Relaxed point defects in HfHgSe2 (P-3m1)

Each is one defect in a periodic cell, named by the atoms that it adds and removes. Nearby atoms may have rearranged, and its site needn't be the most stable one. Unless it was free, the lattice is the bulk crystal's, which may come from another functional.

One Se vacancy (Hf18Hg18Se35), relaxed in r2SCAN+rVV10:
71
Lattice="-11.1649 0 0 5.5825 -9.6691 0 -16.7474 9.6691 18.4257" pbc="T T T"
Hf -5.582 -3.21 0.022
Hf -7.432 -0.007 0.022
Hf -3.733 -0.007 0.022
Hf 0 -6.458 0.116
Hf -9.294 -3.217 0.116
Hf -1.871 -3.217 0.116
Se -1.942 -7.499 1.593
Se 1.942 -7.499 1.593
Se -7.421 -4.378 1.593
Se -3.744 -4.378 1.593
Se -5.582 -1.074 1.614
Se -9.363 -1.015 1.593
Se -1.802 -1.015 1.593
Se 0 -4.297 1.664
Hg -7.348 -6.501 4.597
Hg -3.817 -6.501 4.597
Hg 0 -6.469 4.639
Hg -9.284 -3.211 4.639
Hg -5.582 -3.236 4.616
Hg -1.881 -3.211 4.639
Hg -7.455 0.007 4.616
Hg -3.71 0.007 4.616
Hg -11.165 0.11 4.597
Se -9.303 -5.372 7.641
Se -5.582 -5.371 7.645
Se -1.862 -5.372 7.641
Se -11.165 -2.147 7.641
Se -7.442 -2.148 7.645
Se -3.723 -2.148 7.645
Se -13.026 1.074 7.645
Se -9.304 1.074 7.645
Se -5.582 1.073 7.645
Hf -13.025 -3.223 9.218
Hf -9.305 -3.223 9.218
Hf -5.582 -3.221 9.222
Hf -14.888 -0.001 9.222
Hf -11.165 -0.001 9.22
Hf -7.442 -0.001 9.222
Hf -16.747 3.224 9.218
Hf -13.027 3.224 9.22
Hf -9.303 3.224 9.22
Se -16.747 -1.074 10.802
Se -13.026 -1.075 10.795
Se -9.304 -1.075 10.795
Se -18.608 2.149 10.795
Se -14.887 2.149 10.795
Se -11.165 2.149 10.794
Se -20.469 5.372 10.795
Se -16.747 5.372 10.796
Se -13.026 5.372 10.795
Hg -11.165 0.024 13.803
Hg -20.49 3.211 13.803
Hg -16.747 3.151 13.803
Hg -13.005 3.211 13.803
Hg -18.671 6.482 13.803
Hg -14.824 6.482 13.803
Hg -18.632 0.014 13.858
Hg -14.863 0.014 13.858
Hg -22.33 6.419 13.858
Se -18.498 4.361 16.8
Se -14.997 4.361 16.8
Se -16.747 7.393 16.8
Se -20.514 1.1 16.918
Se -16.747 1.092 16.887
Se -12.981 1.1 16.918
Se -22.33 4.245 16.918
Se -24.206 7.511 16.887
Se -20.454 7.511 16.887
Hf -20.252 3.348 18.259
Hf -13.243 3.348 18.259
Hf -16.747 9.418 18.259
